Relaxed structures from a DFT study of a Ge vacancy near the interface of pseudomorphic Si0.5Ge0.5 on Si(001)

They can include metastable forms and reference structures, such as a clean host or a free molecule. Learned potentials proposed many of the starting structures, and made any amorphous part.

A periodic cell (Ge59Si180, charge -4), relaxed in r2SCAN:
239
Lattice="12.174 0 0 0 12.174 0 0 0 33.1968" pbc="T T T"
Ge 7.91 0.592 0.706
Si 11.589 1.815 0.687
Si 3.043 3.017 0.745
Si 6.67 4.261 0.685
Ge 10.343 5.469 0.68
Ge 1.831 6.667 0.73
Si 5.464 7.963 0.702
Ge 9.116 9.16 0.714
Ge 0.63 10.307 0.714
Si 4.269 11.57 0.741
Ge 0.027 0.015 2.13
Si 3.651 1.2 2.132
Ge 7.246 2.444 2.129
Ge 10.994 3.623 2.116
Si 2.411 4.809 2.129
Ge 6.072 6.103 2.07
Ge 9.785 7.313 2.148
Si 1.231 8.491 2.146
Si 4.895 9.757 2.116
Si 8.483 10.955 2.146
Si 1.866 0.598 3.54
Si 5.443 1.773 3.543
Ge 9.126 3.03 3.543
Si 0.626 4.244 3.54
Ge 4.228 5.463 3.521
Ge 7.899 6.716 3.547
Si 11.639 7.867 3.538
Ge 3.064 9.134 3.536
Si 6.687 10.349 3.533
Ge 10.324 11.54 3.53
Si 0.025 6.049 4.908
Si 3.655 7.287 4.932
Si 7.293 8.547 4.921
Ge 10.999 9.682 4.935
Si 2.468 10.983 4.935
Si 6.078 12.15 4.93
Ge 9.728 1.195 5.01
Ge 1.223 2.411 4.966
Ge 4.86 3.603 4.966
Ge 8.498 4.86 4.99
Si 7.856 0.593 6.348
Ge 1.847 6.637 6.338
Ge 5.49 7.878 6.324
Si 4.268 11.561 6.317
Si 11.578 1.795 6.402
Si 3.037 3.032 6.392
Si 6.686 4.202 6.378
Ge 10.401 5.456 6.376
Ge 9.131 9.059 6.355
Ge 0.652 10.388 6.372
Si 7.268 2.393 7.731
Ge 8.555 10.962 7.744
Si 0.012 0.014 7.813
Ge 3.656 1.186 7.774
Si 10.998 3.604 7.757
Si 2.463 4.824 7.776
Ge 6.104 6.027 7.798
Si 9.736 7.249 7.801
Ge 1.205 8.485 7.784
Ge 4.848 9.733 7.752
Ge 9.128 2.996 9.1
Si 1.819 0.595 9.199
Si 5.494 1.841 9.16
Ge 0.637 4.205 9.198
Si 4.25 5.421 9.175
Si 7.956 6.646 9.182
Ge 11.542 7.846 9.245
Ge 3.032 9.081 9.247
Ge 6.711 10.339 9.179
Si 10.384 11.517 9.165
Si 4.841 3.618 10.541
Ge 6.108 0.038 10.595
Ge 9.744 1.16 10.561
Si 1.268 2.385 10.622
Ge 8.58 4.828 10.599
Si 0.054 6.014 10.65
Ge 7.327 8.466 10.594
Si 10.927 9.722 10.58
Si 2.401 10.955 10.563
Ge 3.627 7.172 10.678
Si 7.94 0.602 12.018
Ge 11.574 1.806 12.005
Si 3.072 3.058 11.982
Ge 6.67 4.206 11.96
Si 5.493 7.863 11.986
Si 9.149 9.135 11.993
Ge 0.594 10.31 11.976
Ge 4.212 11.588 11.968
Ge 10.46 5.345 12.093
Si 1.82 6.456 12.133
Si 3.62 1.249 13.345
Ge 4.883 9.716 13.345
Si 7.326 2.412 13.382
Ge 6.071 6.069 13.419
Ge 9.744 7.276 13.39
Ge 1.228 8.407 13.366
Si 8.578 10.957 13.363
Si 0.011 12.142 13.382
Si 2.34 4.611 13.616
Ge 11.211 3.561 13.682
Ge 1.714 0.942 14.747
Si 9.12 3.039 14.735
Ge 5.45 1.867 14.761
Si 4.204 5.478 14.774
Si 7.927 6.647 14.791
Ge 3.029 9.165 14.799
Ge 6.732 10.391 14.763
Si 10.387 11.518 14.751
Ge 11.613 7.751 14.86
Si 1.003 3.283 15.599
Ge 9.744 1.215 16.146
Ge 2.378 11.135 16.131
Si 6.073 0.039 16.171
Si 4.853 3.723 16.179
Si 8.541 4.841 16.155
Ge 0.126 5.735 16.206
Si 3.626 7.296 16.182
Ge 7.317 8.496 16.174
Si 10.978 9.702 16.161
Si 11.667 2.063 17.322
Si 2.879 3.19 17.336
Si 7.888 0.628 17.534
Si 6.696 4.296 17.514
Si 5.437 7.93 17.539
Si 9.156 9.162 17.547
Si 0.572 10.431 17.529
Si 4.245 11.644 17.528
Si 10.332 5.488 17.555
Si 1.817 6.744 17.575
Si 12.165 0.177 18.765
Si 3.567 1.358 18.773
Si 7.287 2.47 18.882
Si 10.922 3.663 18.89
Si 2.452 4.913 18.894
Si 6.082 6.113 18.896
Si 9.738 7.33 18.893
Si 1.207 8.599 18.883
Si 4.844 9.79 18.873
Si 8.511 10.99 18.889
Si 1.806 0.679 20.191
Si 5.414 1.891 20.189
Si 0.595 4.303 20.227
Si 11.564 7.959 20.245
Si 6.678 10.382 20.24
Si 10.364 11.663 20.185
Si 9.109 3.068 20.259
Si 4.26 5.509 20.266
Si 7.906 6.738 20.252
Si 3.029 9.187 20.25
Si 6.046 0.057 21.568
Si 9.719 1.25 21.613
Si 1.202 2.479 21.592
Si 4.863 3.686 21.618
Si 8.51 4.905 21.61
Si 12.17 6.124 21.603
Si 3.644 7.349 21.607
Si 7.287 8.563 21.612
Si 10.954 9.815 21.566
Si 2.416 11.028 21.582
Si 9.129 9.186 22.946
Si 7.88 0.642 22.952
Si 11.555 1.863 22.964
Si 3.027 3.077 22.966
Si 6.689 4.292 22.977
Si 10.342 5.517 22.966
Si 1.819 6.733 22.968
Si 5.465 7.951 22.976
Si 0.598 10.398 22.951
Si 4.242 11.612 22.956
Si 12.161 0.037 24.33
Si 3.64 1.254 24.332
Si 7.296 2.463 24.334
Si 10.949 3.687 24.332
Si 2.425 4.903 24.331
Si 6.075 6.119 24.335
Si 9.733 7.35 24.318
Si 1.205 8.565 24.32
Si 4.853 9.781 24.325
Si 8.499 10.992 24.323
Si 1.816 0.639 25.696
Si 5.47 1.853 25.697
Si 9.126 3.067 25.697
Si 0.601 4.293 25.698
Si 4.252 5.503 25.699
Si 7.91 6.727 25.69
Si 11.557 7.948 25.691
Si 3.031 9.163 25.69
Si 6.682 10.373 25.694
Si 10.331 11.596 25.69
Si 6.077 0.023 27.06
Si 9.732 1.241 27.065
Si 1.211 2.464 27.061
Si 4.864 3.674 27.063
Si 8.515 4.894 27.057
Si 12.165 6.118 27.06
Si 3.639 7.331 27.055
Si 7.293 8.544 27.059
Si 10.942 9.768 27.059
Si 2.425 10.984 27.058
Si 7.904 0.625 28.425
Si 11.563 1.845 28.426
Si 3.04 3.063 28.428
Si 6.693 4.275 28.427
Si 10.342 5.495 28.424
Si 1.819 6.719 28.427
Si 5.468 7.923 28.42
Si 9.119 9.149 28.427
Si 0.602 10.373 28.421
Si 4.253 11.582 28.424
Si 0.006 0.02 29.794
Si 3.646 1.231 29.792
Si 7.295 2.443 29.797
Si 10.954 3.667 29.793
Si 2.433 4.89 29.792
Si 6.074 6.095 29.791
Si 9.724 7.316 29.79
Si 1.212 8.548 29.79
Si 4.862 9.748 29.781
Si 8.514 10.974 29.794
Si 11.557 7.926 31.144
Si 10.353 11.58 31.149
Si 1.834 0.613 31.172
Si 5.465 1.834 31.166
Si 9.129 3.044 31.157
Si 0.615 4.261 31.156
Si 4.257 5.485 31.171
Si 7.896 6.702 31.158
Si 3.046 9.141 31.158
Si 6.682 10.356 31.151
Si 9.765 1.225 32.522
Si 1.233 2.44 32.537
Si 4.843 3.648 32.542
Si 8.481 4.858 32.509
Si 0.002 6.096 32.49
Si 3.666 7.322 32.527
Si 7.275 8.527 32.516
Si 10.955 9.751 32.501
Si 2.473 10.963 32.533
Si 6.055 12.167 32.52

A periodic cell (Ge59Si180, charge -4), relaxed in r2SCAN:
239
Lattice="12.174 0 0 0 12.174 0 0 0 33.1968" pbc="T T T"
Ge 7.913 0.59 0.708
Si 11.592 1.816 0.693
Si 6.674 4.265 0.691
Ge 10.347 5.47 0.684
Ge 1.835 6.668 0.735
Si 5.467 7.964 0.706
Ge 9.122 9.16 0.718
Ge 0.633 10.308 0.721
Si 4.271 11.57 0.745
Si 3.046 3.017 0.75
Ge 0.033 0.017 2.135
Si 3.656 1.2 2.137
Ge 7.253 2.445 2.126
Ge 11.003 3.625 2.12
Si 2.421 4.812 2.133
Ge 6.081 6.109 2.077
Si 4.901 9.758 2.119
Si 8.492 10.955 2.148
Ge 9.794 7.314 2.152
Si 1.238 8.492 2.151
Si 1.874 0.595 3.547
Si 5.454 1.776 3.542
Ge 9.134 3.026 3.54
Si 0.638 4.245 3.544
Ge 4.239 5.464 3.527
Si 11.649 7.866 3.545
Ge 3.073 9.135 3.541
Si 6.699 10.347 3.532
Ge 10.333 11.541 3.535
Ge 7.912 6.718 3.554
Si 0.04 6.049 4.917
Si 3.668 7.291 4.94
Si 7.31 8.552 4.93
Ge 11.011 9.684 4.939
Si 2.477 10.98 4.944
Si 6.097 12.152 4.921
Ge 9.741 1.199 5.014
Ge 1.237 2.412 4.968
Ge 4.875 3.603 4.97
Ge 8.511 4.854 4.986
Si 7.867 0.6 6.348
Ge 1.864 6.636 6.349
Ge 5.508 7.876 6.33
Si 4.29 11.568 6.305
Si 11.594 1.796 6.403
Si 3.054 3.033 6.394
Si 6.704 4.198 6.382
Ge 10.413 5.44 6.371
Ge 9.146 9.072 6.366
Ge 0.662 10.376 6.386
Si 7.295 2.395 7.743
Ge 4.877 9.747 7.739
Si 0.032 0.015 7.813
Ge 3.683 1.188 7.767
Si 11.016 3.597 7.766
Si 2.477 4.821 7.785
Ge 6.123 6.021 7.803
Si 9.741 7.236 7.781
Ge 1.203 8.468 7.809
Ge 8.582 10.989 7.756
Ge 9.153 2.986 9.12
Si 1.848 0.601 9.185
Si 5.513 1.849 9.166
Ge 0.658 4.2 9.208
Si 4.272 5.411 9.18
Si 7.978 6.637 9.179
Ge 3.06 9.105 9.224
Ge 6.732 10.36 9.18
Si 10.412 11.547 9.187
Ge 11.53 7.774 9.254
Si 10.911 9.68 10.525
Ge 6.141 0.061 10.61
Ge 9.85 1.202 10.627
Si 1.268 2.362 10.616
Si 4.881 3.621 10.571
Ge 8.661 4.849 10.606
Ge 3.654 7.199 10.638
Ge 7.348 8.473 10.57
Si 2.42 10.968 10.551
Si 12.135 5.925 10.712
Ge 0.577 10.272 11.885
Si 8 0.614 12.018
Si 3.081 3.036 11.964
Ge 6.751 4.199 11.954
Si 1.805 6.543 12.036
Si 5.517 7.874 11.961
Si 9.168 9.1 11.985
Ge 4.224 11.613 11.974
Ge 11.628 2.013 12.145
Ge 10.494 4.993 12.269
Si 12.132 12.094 13.229
Ge 9.789 7.171 13.301
Ge 1.238 8.443 13.332
Ge 4.896 9.721 13.329
Si 8.584 10.937 13.343
Si 3.651 1.278 13.377
Si 7.514 2.45 13.406
Ge 6.18 6.099 13.382
Si 2.528 4.797 13.462
Ge 1.683 0.694 14.644
Ge 5.556 1.891 14.743
Si 4.34 5.54 14.746
Si 10.367 11.551 14.73
Si 9.383 3.074 14.789
Si 8.003 6.668 14.782
Ge 11.571 7.876 14.783
Ge 3.045 9.138 14.773
Ge 6.736 10.387 14.753
Ge 12.04 2.435 15.119
Si 1.362 4.176 15.437
Si 4.935 3.756 16.131
Si 8.585 4.841 16.137
Si 10.928 9.746 16.142
Ge 2.332 11.039 16.136
Si 5.997 0.011 16.158
Ge 9.51 1.131 16.198
Si 3.658 7.307 16.175
Ge 7.32 8.493 16.163
Ge 0.11 6.058 16.256
Si 2.921 3.342 17.263
Si 11.42 1.852 17.433
Si 6.737 4.318 17.511
Si 5.448 7.951 17.543
Si 9.137 9.161 17.549
Si 0.524 10.394 17.534
Si 4.172 11.645 17.505
Si 7.728 0.555 17.602
Si 10.347 5.488 17.553
Si 1.865 6.843 17.63
Si 3.495 1.398 18.703
Si 12.112 0.084 18.828
Si 7.251 2.473 18.886
Si 10.917 3.647 18.877
Si 2.439 4.967 18.902
Si 6.081 6.125 18.896
Si 9.741 7.33 18.895
Si 1.199 8.64 18.943
Si 4.821 9.81 18.873
Si 8.468 10.954 18.927
Si 1.776 0.692 20.179
Si 5.354 1.919 20.161
Si 0.585 4.299 20.22
Si 10.314 11.623 20.231
Si 9.091 3.071 20.252
Si 4.257 5.532 20.271
Si 7.902 6.743 20.257
Si 11.549 7.957 20.268
Si 3.029 9.217 20.281
Si 6.639 10.371 20.27
Si 6.008 0.077 21.554
Si 9.698 1.254 21.615
Si 1.184 2.482 21.593
Si 4.832 3.696 21.619
Si 8.491 4.903 21.613
Si 12.153 6.115 21.606
Si 3.627 7.362 21.619
Si 7.264 8.552 21.631
Si 10.924 9.795 21.604
Si 2.408 11.058 21.593
Si 7.85 0.654 22.945
Si 11.536 1.867 22.966
Si 3.006 3.083 22.973
Si 6.667 4.293 22.977
Si 10.324 5.513 22.971
Si 1.801 6.735 22.973
Si 5.448 7.945 22.995
Si 9.1 9.177 22.974
Si 0.584 10.408 22.956
Si 4.229 11.629 22.969
Si 12.145 0.044 24.335
Si 3.626 1.266 24.344
Si 7.277 2.468 24.337
Si 10.933 3.688 24.339
Si 2.408 4.907 24.339
Si 6.057 6.113 24.348
Si 9.715 7.342 24.332
Si 1.191 8.571 24.323
Si 4.841 9.788 24.329
Si 8.475 11.003 24.324
Si 1.801 0.644 25.702
Si 5.457 1.859 25.707
Si 9.11 3.068 25.701
Si 0.586 4.296 25.705
Si 4.235 5.501 25.71
Si 7.894 6.721 25.701
Si 11.544 7.951 25.696
Si 3.019 9.166 25.693
Si 6.667 10.378 25.701
Si 10.313 11.603 25.691
Si 6.066 0.027 27.068
Si 9.72 1.245 27.07
Si 1.2 2.469 27.069
Si 4.853 3.678 27.076
Si 8.505 4.893 27.068
Si 12.155 6.123 27.065
Si 3.63 7.335 27.059
Si 7.283 8.547 27.063
Si 10.93 9.774 27.06
Si 2.414 10.988 27.061
Si 7.895 0.627 28.432
Si 11.553 1.848 28.432
Si 3.03 3.064 28.437
Si 6.684 4.276 28.438
Si 10.335 5.498 28.431
Si 1.812 6.722 28.432
Si 5.46 7.926 28.424
Si 9.111 9.152 28.431
Si 0.592 10.375 28.423
Si 4.243 11.585 28.43
Si 0.001 0.022 29.797
Si 3.64 1.233 29.8
Si 7.29 2.445 29.805
Si 10.95 3.67 29.8
Si 2.429 4.894 29.798
Si 6.071 6.1 29.797
Si 9.721 7.32 29.795
Si 1.207 8.552 29.793
Si 4.857 9.751 29.785
Si 8.509 10.977 29.8
Si 11.556 7.927 31.148
Si 1.83 0.613 31.177
Si 5.462 1.835 31.173
Si 9.126 3.046 31.162
Si 0.614 4.263 31.162
Si 4.255 5.487 31.176
Si 7.894 6.705 31.163
Si 3.042 9.143 31.161
Si 6.678 10.356 31.155
Si 10.351 11.581 31.153
Si 9.767 1.227 32.527
Si 1.235 2.442 32.542
Si 4.845 3.652 32.549
Si 8.483 4.862 32.514
Si 0.005 6.099 32.495
Si 3.667 7.325 32.531
Si 7.277 8.53 32.522
Si 10.958 9.752 32.506
Si 2.473 10.964 32.539
Si 6.055 12.168 32.524

A periodic cell (Ge59Si180, charge -3, net moment 1 μB), relaxed in r2SCAN:
239
Lattice="12.174 0 0 0 12.174 0 0 0 33.1968" pbc="T T T"
Ge 7.91 0.592 0.707
Si 11.588 1.814 0.689
Si 3.043 3.017 0.745
Si 6.67 4.261 0.686
Ge 10.343 5.469 0.68
Ge 1.831 6.667 0.729
Si 5.464 7.962 0.702
Ge 9.116 9.16 0.714
Ge 0.629 10.307 0.714
Si 4.268 11.569 0.741
Ge 0.026 0.014 2.13
Si 3.65 1.2 2.132
Ge 7.246 2.445 2.129
Ge 10.993 3.623 2.116
Si 2.411 4.81 2.128
Ge 6.072 6.103 2.07
Ge 9.784 7.312 2.147
Si 1.23 8.491 2.144
Si 4.894 9.756 2.115
Si 8.482 10.955 2.146
Si 1.865 0.597 3.54
Si 5.443 1.774 3.542
Ge 9.126 3.03 3.543
Si 0.626 4.244 3.539
Ge 4.228 5.462 3.52
Ge 7.899 6.715 3.546
Si 11.638 7.867 3.537
Ge 3.062 9.133 3.534
Si 6.686 10.348 3.533
Ge 10.323 11.539 3.53
Si 0.024 6.049 4.909
Si 3.654 7.287 4.932
Si 7.291 8.546 4.922
Ge 10.997 9.681 4.935
Si 2.467 10.981 4.935
Si 6.077 12.149 4.929
Ge 9.727 1.195 5.01
Ge 1.222 2.411 4.965
Ge 4.859 3.603 4.966
Ge 8.498 4.859 4.989
Si 7.855 0.593 6.347
Ge 1.845 6.636 6.338
Ge 5.487 7.878 6.324
Si 4.266 11.56 6.317
Si 11.577 1.794 6.401
Si 3.036 3.03 6.391
Si 6.685 4.202 6.377
Ge 10.4 5.455 6.375
Ge 9.129 9.058 6.355
Ge 0.65 10.387 6.372
Si 7.268 2.393 7.731
Ge 8.553 10.961 7.743
Si 0.011 0.013 7.812
Ge 3.655 1.185 7.773
Si 10.997 3.603 7.756
Si 2.462 4.824 7.776
Ge 6.103 6.027 7.797
Si 9.735 7.247 7.8
Ge 1.204 8.484 7.783
Ge 4.846 9.732 7.752
Ge 9.127 2.994 9.101
Si 1.819 0.592 9.198
Si 5.494 1.839 9.159
Ge 0.636 4.203 9.197
Si 4.25 5.42 9.174
Si 7.955 6.645 9.181
Ge 11.541 7.845 9.244
Ge 3.031 9.08 9.246
Ge 6.71 10.337 9.179
Si 10.382 11.517 9.165
Si 4.842 3.617 10.54
Ge 6.107 0.037 10.594
Ge 9.744 1.16 10.562
Si 1.269 2.384 10.621
Ge 8.58 4.827 10.599
Si 0.053 6.013 10.649
Ge 7.326 8.465 10.594
Si 10.925 9.721 10.579
Si 2.4 10.954 10.564
Ge 3.626 7.171 10.676
Si 7.939 0.6 12.018
Ge 11.576 1.805 12.004
Si 3.073 3.057 11.98
Ge 6.67 4.205 11.96
Si 5.491 7.861 11.985
Si 9.148 9.133 11.993
Ge 0.593 10.309 11.975
Ge 4.21 11.587 11.968
Ge 10.461 5.345 12.093
Si 1.82 6.455 12.131
Si 3.62 1.25 13.345
Ge 4.882 9.715 13.345
Si 7.326 2.412 13.382
Ge 6.07 6.069 13.42
Ge 9.743 7.275 13.391
Ge 1.227 8.406 13.365
Si 8.577 10.956 13.363
Si 0.011 12.141 13.382
Si 2.34 4.612 13.612
Ge 11.21 3.559 13.682
Ge 1.713 0.943 14.745
Si 9.12 3.039 14.738
Ge 5.45 1.867 14.761
Si 4.202 5.478 14.773
Si 7.926 6.646 14.792
Ge 3.027 9.165 14.798
Ge 6.731 10.39 14.763
Si 10.386 11.517 14.751
Ge 11.614 7.749 14.86
Si 0.998 3.282 15.598
Ge 9.744 1.214 16.147
Ge 2.377 11.136 16.13
Si 6.073 0.039 16.17
Si 4.852 3.723 16.178
Si 8.54 4.841 16.157
Ge 0.126 5.734 16.208
Si 3.625 7.297 16.181
Ge 7.316 8.496 16.174
Si 10.978 9.7 16.161
Si 11.665 2.063 17.323
Si 2.877 3.189 17.335
Si 7.888 0.628 17.534
Si 6.695 4.296 17.514
Si 5.436 7.93 17.539
Si 9.156 9.161 17.546
Si 0.572 10.431 17.528
Si 4.245 11.644 17.527
Si 10.332 5.488 17.556
Si 1.817 6.744 17.576
Si 12.165 0.177 18.765
Si 3.568 1.359 18.772
Si 7.287 2.47 18.882
Si 10.922 3.663 18.892
Si 2.453 4.913 18.895
Si 6.082 6.114 18.897
Si 9.739 7.331 18.893
Si 1.207 8.599 18.883
Si 4.844 9.791 18.873
Si 8.512 10.991 18.889
Si 1.806 0.68 20.191
Si 5.414 1.892 20.189
Si 0.595 4.304 20.227
Si 11.565 7.96 20.245
Si 6.678 10.383 20.241
Si 10.364 11.664 20.186
Si 9.109 3.069 20.26
Si 4.261 5.51 20.267
Si 7.906 6.739 20.252
Si 3.03 9.187 20.25
Si 6.047 0.058 21.568
Si 9.72 1.251 21.613
Si 1.203 2.48 21.593
Si 4.865 3.686 21.619
Si 8.511 4.906 21.611
Si 12.172 6.126 21.603
Si 3.645 7.35 21.607
Si 7.289 8.564 21.612
Si 10.954 9.816 21.566
Si 2.417 11.029 21.581
Si 9.131 9.187 22.947
Si 7.881 0.642 22.952
Si 11.556 1.865 22.964
Si 3.029 3.078 22.966
Si 6.691 4.293 22.978
Si 10.344 5.518 22.966
Si 1.82 6.734 22.969
Si 5.467 7.952 22.976
Si 0.599 10.399 22.951
Si 4.243 11.613 22.956
Si 12.162 0.038 24.33
Si 3.642 1.255 24.332
Si 7.299 2.464 24.334
Si 10.95 3.688 24.332
Si 2.427 4.904 24.332
Si 6.077 6.121 24.336
Si 9.734 7.351 24.319
Si 1.206 8.566 24.32
Si 4.854 9.783 24.326
Si 8.501 10.994 24.324
Si 1.817 0.64 25.696
Si 5.472 1.853 25.697
Si 9.127 3.068 25.698
Si 0.603 4.293 25.698
Si 4.253 5.504 25.7
Si 7.911 6.728 25.69
Si 11.558 7.949 25.692
Si 3.032 9.164 25.69
Si 6.683 10.374 25.694
Si 10.333 11.597 25.691
Si 6.079 0.024 27.06
Si 9.734 1.242 27.066
Si 1.212 2.465 27.062
Si 4.865 3.675 27.063
Si 8.517 4.895 27.058
Si 12.166 6.119 27.06
Si 3.64 7.332 27.055
Si 7.294 8.546 27.059
Si 10.944 9.769 27.059
Si 2.426 10.986 27.058
Si 7.905 0.626 28.426
Si 11.565 1.846 28.427
Si 3.042 3.064 28.428
Si 6.694 4.276 28.427
Si 10.343 5.496 28.425
Si 1.82 6.72 28.427
Si 5.469 7.925 28.42
Si 9.12 9.15 28.427
Si 0.603 10.373 28.421
Si 4.254 11.583 28.424
Si 0.007 0.02 29.794
Si 3.646 1.232 29.792
Si 7.296 2.444 29.798
Si 10.955 3.667 29.794
Si 2.434 4.89 29.792
Si 6.075 6.096 29.79
Si 9.725 7.318 29.791
Si 1.212 8.548 29.79
Si 4.863 9.749 29.78
Si 8.514 10.975 29.795
Si 11.558 7.926 31.145
Si 10.353 11.58 31.149
Si 1.835 0.613 31.171
Si 5.465 1.834 31.166
Si 9.129 3.044 31.157
Si 0.617 4.262 31.156
Si 4.258 5.486 31.17
Si 7.896 6.703 31.158
Si 3.046 9.141 31.156
Si 6.682 10.356 31.151
Si 9.765 1.225 32.523
Si 1.233 2.439 32.537
Si 4.843 3.649 32.543
Si 8.481 4.858 32.51
Si 0.002 6.096 32.49
Si 3.666 7.322 32.526
Si 7.275 8.527 32.517
Si 10.954 9.751 32.502
Si 2.472 10.962 32.534
Si 6.055 12.168 32.52
